Relaxed structures: Pnma YCuS2(100) on C2/c GdNbO4(110)

4 cells of YCuS2(100) on 3 of GdNbO4(110), with [02-1] along [1-1-2]; the film is strained by −0.6% and −4.0% in the plane and +2.4% along its normal. The learned potential PET-MAD placed the film on the substrate, for up to three pairs of terminations. DFT then relaxed up to 6 Å on each side of the interface, with the rest of the substrate held and the rest of the film rigid, and the same atoms of each slab alone.

The interface (24 Cu, 24 Gd, 24 Nb, 96 O, 48 S and 24 Y atoms), relaxed in r2SCAN+rVV10:
240
Lattice="-7.4436 6.1138 0 -7.8414 -6.1138 0 0 0 51.84" pbc="T T F"
O -11.292 -0.032 6.52
O -6.197 -0.032 6.52
O -1.101 -0.032 6.52
Gd -12.741 -1.77 6.986
Gd -7.646 -1.77 6.986
Gd -2.551 -1.77 6.986
O -6.821 -3.855 7.097
O -9.169 2.259 7.097
O -4.074 2.259 7.097
O -9.285 -3.276 7.431
O -11.634 2.837 7.431
O -6.539 2.837 7.431
Nb -7.978 -5.205 7.767
Nb -10.327 0.909 7.767
Nb -5.232 0.909 7.767
O -14.074 -0.415 8.096
O -8.979 -0.415 8.096
O -3.884 -0.415 8.096
O -11.627 -1.724 8.771
O -6.532 -1.724 8.771
O -8.88 4.39 8.771
Nb -10.422 -3.182 8.942
Nb -5.327 -3.182 8.942
Nb -7.676 2.932 8.942
O -9.086 -5.058 9.357
O -11.434 1.056 9.357
O -6.339 1.056 9.357
O -6.493 -4.421 9.813
O -8.841 1.692 9.813
O -3.746 1.692 9.813
O -9.238 -2.451 10.167
O -4.143 -2.451 10.167
Gd -13.03 -0.452 10.214
Gd -7.935 -0.452 10.214
Gd -2.84 -0.452 10.214
O -6.491 3.663 10.167
Gd -8.106 -4.032 11.415
O -11.898 -2.061 11.45
O -6.803 -2.061 11.45
Gd -10.454 2.081 11.415
Gd -5.359 2.081 11.415
O -9.152 4.053 11.45
O -14.613 -0.102 11.848
O -9.518 -0.102 11.848
O -4.423 -0.102 11.848
O -12.065 0.532 12.154
O -6.97 0.533 12.154
O -1.875 0.532 12.154
Nb -10.668 -1.406 12.662
Nb -5.573 -1.406 12.662
Nb -7.922 4.708 12.662
O -9.475 -2.799 12.923
O -4.38 -2.799 12.923
O -6.728 3.314 12.923
O -6.966 -4.013 13.42
O -9.314 2.101 13.42
O -4.219 2.101 13.42
Nb -13.216 0.708 13.681
Nb -8.121 0.708 13.681
Nb -3.026 0.708 13.681
O -11.819 -1.231 14.189
O -6.724 -1.231 14.189
O -1.629 -1.231 14.189
O -14.366 -0.596 14.495
O -9.271 -0.596 14.495
O -4.176 -0.596 14.495
Gd -8.32 -2.781 14.946
O -12.022 1.371 14.933
O -6.927 1.371 14.933
O -1.832 1.371 14.933
Gd -10.668 3.333 14.946
Gd -5.573 3.333 14.946
O -7.165 -4.375 16.192
Gd -10.867 -0.223 16.179
Gd -5.772 -0.223 16.179
Gd -0.677 -0.223 16.179
O -9.513 1.738 16.192
O -4.418 1.738 16.192
O -9.915 -2.408 16.631
O -4.82 -2.408 16.631
O -7.169 3.706 16.631
O -12.463 -1.773 16.937
O -7.368 -1.773 16.937
O -9.716 4.34 16.937
Nb -5.971 -3.712 17.445
Nb -8.32 2.402 17.445
Nb -3.225 2.402 17.445
O -12.221 1.009 17.706
O -7.126 1.009 17.706
O -2.031 1.009 17.706
O -14.807 -0.205 18.203
O -9.712 -0.205 18.203
O -4.617 -0.205 18.203
Nb -8.519 -1.598 18.464
Nb -3.424 -1.598 18.464
Nb -5.772 4.516 18.464
O -7.122 -3.537 18.972
O -9.47 2.577 18.972
O -4.375 2.577 18.972
O -9.669 -2.902 19.278
O -4.574 -2.902 19.278
O -6.923 3.212 19.278
Gd -8.716 -5.077 19.748
O -12.385 -0.949 19.694
O -7.354 -0.94 19.734
Gd -11.055 1.021 19.726
Gd -5.998 1.045 19.7
O -2.254 -0.94 19.751
O -4.881 -0.612 20.88
O -7.14 5.525 20.907
Gd -11.222 -2.564 20.973
Gd -6.175 -2.57 20.961
Gd -8.493 3.597 20.991
O -9.913 -0.586 21.053
O -2.516 1.399 21.348
O -12.642 1.412 21.372
O -7.586 1.404 21.378
O -5.039 2.067 21.684
O -7.737 -4.053 21.777
O -10.081 2.024 21.777
Nb -3.694 0.123 22.066
Nb -13.829 0.128 22.175
Nb -8.667 0.105 22.233
O -12.717 -1.381 22.415
O -7.426 -1.245 22.501
O -2.41 -1.166 22.528
O -4.908 -2.538 23.06
O -7.448 3.537 23.126
O -10.075 -2.664 23.161
Nb -11.214 2.126 23.309
Nb -6.081 2.244 23.315
O -7.678 -5.839 23.531
Nb -8.644 -3.907 23.556
O -4.723 0.409 23.598
O -9.805 0.223 23.809
O -12.381 0.802 23.953
O -7.296 0.942 24.114
Gd -11.533 -1.389 24.309
Gd -6.155 -1.17 24.396
Gd -8.785 4.913 24.462
O -7.465 -3.061 24.595
O -10.035 2.78 24.658
O -5.103 2.949 24.665
O -1.72 1.155 24.889
Y -8.969 1.095 25.716
S -3.52 -0.724 26.371
S -6.893 5.411 26.432
S -10.756 -0.616 26.713
S -7.251 -0.647 26.74
Y -1.477 0.991 27.143
Y -12.841 0.812 27.548
Y -5.284 0.875 27.598
Cu -3.42 -1.437 28.535
S -7.35 -3.721 28.565
S -10.915 2.375 28.565
S -7.217 2.421 28.558
S -3.314 2.441 28.592
Cu -7.015 4.725 28.596
Cu -10.967 -1.364 28.846
Cu -7.228 -1.41 28.863
S -1.487 -0.521 29.589
Cu -9.195 -2.932 29.803
Cu -5.306 -2.946 29.767
S -12.937 -0.618 29.766
S -5.255 -0.612 29.793
Cu -5.307 3.174 29.768
Cu -9.054 3.258 29.805
S -9.092 -0.639 29.931
Y -7.388 -5.181 30.996
Y -10.962 0.943 30.986
Y -7.21 0.941 30.98
Y -3.339 0.935 31.009
S -9.284 -3.626 31.945
S -5.463 -3.626 31.945
S -9.086 2.487 31.945
S -5.264 2.487 31.945
S -11.095 -0.569 33.209
S -7.274 -0.569 33.209
S -3.453 -0.569 33.209
S -7.075 5.545 33.209
Y -9.188 -2.118 34.174
Y -5.367 -2.117 34.174
Y -8.989 3.996 34.174
Y -5.168 3.996 34.174
Cu -14.871 0.217 35.342
Cu -11.05 0.217 35.342
Cu -7.229 0.217 35.342
Cu -3.408 0.217 35.342
S -7.298 -3.588 35.502
S -10.921 2.526 35.502
S -7.099 2.526 35.502
S -3.278 2.526 35.502
S -12.981 -0.568 36.509
S -9.159 -0.568 36.509
S -5.338 -0.568 36.509
S -1.517 -0.568 36.509
Cu -9.23 -4.372 36.67
Cu -12.853 1.742 36.67
Cu -9.031 1.741 36.67
Cu -5.21 1.741 36.67
Y -11.091 -2.038 37.837
Y -7.269 -2.038 37.837
Y -3.448 -2.038 37.837
Y -7.071 4.076 37.837
S -9.183 -3.586 38.803
S -5.362 -3.587 38.803
S -8.985 2.527 38.803
S -5.163 2.527 38.803
S -10.995 -0.53 40.067
S -7.174 -0.53 40.067
S -3.353 -0.53 40.067
S -6.975 5.584 40.067
Y -12.907 1.013 41.024
Y -9.086 1.013 41.024
Y -5.264 1.014 41.024
Y -1.443 1.014 41.024
Cu -11.03 -1.272 42.219
Cu -7.209 -1.272 42.219
Cu -3.388 -1.272 42.219
Cu -7.01 4.841 42.219
S -7.365 -3.58 42.302
S -10.987 2.534 42.302
S -7.166 2.534 42.302
S -3.344 2.534 42.302
S -12.929 -0.498 43.379
S -9.108 -0.498 43.379
S -5.287 -0.497 43.379
S -1.466 -0.497 43.379
Cu -9.271 -2.811 43.545
Cu -5.449 -2.811 43.545
Cu -9.072 3.302 43.545
Cu -5.25 3.302 43.545
Y -7.379 -4.971 44.583
Y -11.001 1.143 44.583
Y -7.18 1.143 44.583
Y -3.359 1.143 44.583
S -9.292 -3.608 45.672
S -5.471 -3.608 45.672
S -9.093 2.506 45.672
S -5.272 2.506 45.672

The strained slab of Pnma YCuS2(100) alone (24 Cu, 48 S and 24 Y atoms), relaxed in r2SCAN+rVV10:
96
Lattice="-7.4436 6.1138 0 -7.8414 -6.1138 0 0 0 33.6" pbc="T T F"
S -10.734 -0.62 7.146
S -6.913 -0.62 7.146
S -3.092 -0.621 7.146
S -6.715 5.494 7.145
Y -12.648 0.741 8.229
Y -8.827 0.742 8.23
Y -5.006 0.741 8.23
Y -1.185 0.741 8.23
Cu -10.753 -1.416 9.277
Cu -6.934 -1.417 9.277
Cu -3.111 -1.417 9.276
Cu -6.733 4.697 9.275
S -7.101 -3.719 9.411
S -10.724 2.395 9.411
S -6.902 2.395 9.411
S -3.081 2.395 9.411
S -12.661 -0.651 10.513
S -8.84 -0.651 10.513
S -5.018 -0.651 10.513
S -1.197 -0.651 10.513
Cu -9.008 -2.964 10.587
Cu -5.187 -2.963 10.588
Cu -8.81 3.151 10.588
Cu -4.989 3.15 10.588
Y -7.119 -5.23 11.784
Y -10.742 0.884 11.784
Y -6.921 0.884 11.784
Y -3.099 0.884 11.784
S -9.031 -3.689 12.742
S -5.21 -3.689 12.742
S -8.832 2.425 12.742
S -5.011 2.425 12.742
S -10.841 -0.632 14.006
S -7.02 -0.631 14.006
S -3.199 -0.631 14.006
S -6.821 5.482 14.006
Y -8.934 -2.18 14.971
Y -5.113 -2.18 14.971
Y -8.735 3.934 14.971
Y -4.914 3.934 14.971
Cu -14.618 0.154 16.139
Cu -10.796 0.154 16.139
Cu -6.975 0.154 16.139
Cu -3.154 0.154 16.139
S -7.045 -3.65 16.299
S -10.667 2.464 16.299
S -6.846 2.464 16.299
S -3.025 2.464 16.299
S -12.727 -0.631 17.306
S -8.906 -0.631 17.306
S -5.085 -0.631 17.306
S -1.263 -0.631 17.306
Cu -8.977 -4.435 17.467
Cu -12.599 1.679 17.467
Cu -8.778 1.679 17.467
Cu -4.957 1.679 17.467
Y -10.837 -2.1 18.634
Y -7.016 -2.1 18.634
Y -3.195 -2.1 18.634
Y -6.817 4.014 18.634
S -8.93 -3.649 19.599
S -5.109 -3.649 19.599
S -8.731 2.465 19.599
S -4.91 2.465 19.599
S -10.742 -0.592 20.864
S -6.92 -0.592 20.864
S -3.099 -0.592 20.864
S -6.721 5.522 20.864
Y -12.653 0.951 21.821
Y -8.832 0.951 21.821
Y -5.011 0.951 21.821
Y -1.19 0.951 21.821
Cu -10.777 -1.335 23.016
Cu -6.956 -1.335 23.016
Cu -3.134 -1.335 23.016
Cu -6.757 4.779 23.016
S -7.111 -3.643 23.099
S -10.733 2.471 23.099
S -6.912 2.471 23.099
S -3.091 2.471 23.099
S -12.676 -0.56 24.176
S -8.854 -0.56 24.176
S -5.033 -0.56 24.176
S -1.212 -0.56 24.176
Cu -9.017 -2.874 24.343
Cu -5.196 -2.874 24.343
Cu -8.818 3.24 24.343
Cu -4.997 3.24 24.343
Y -7.125 -5.033 25.38
Y -10.748 1.081 25.38
Y -6.926 1.081 25.38
Y -3.105 1.081 25.38
S -9.038 -3.671 26.469
S -5.217 -3.671 26.469
S -8.839 2.443 26.469
S -5.018 2.443 26.469
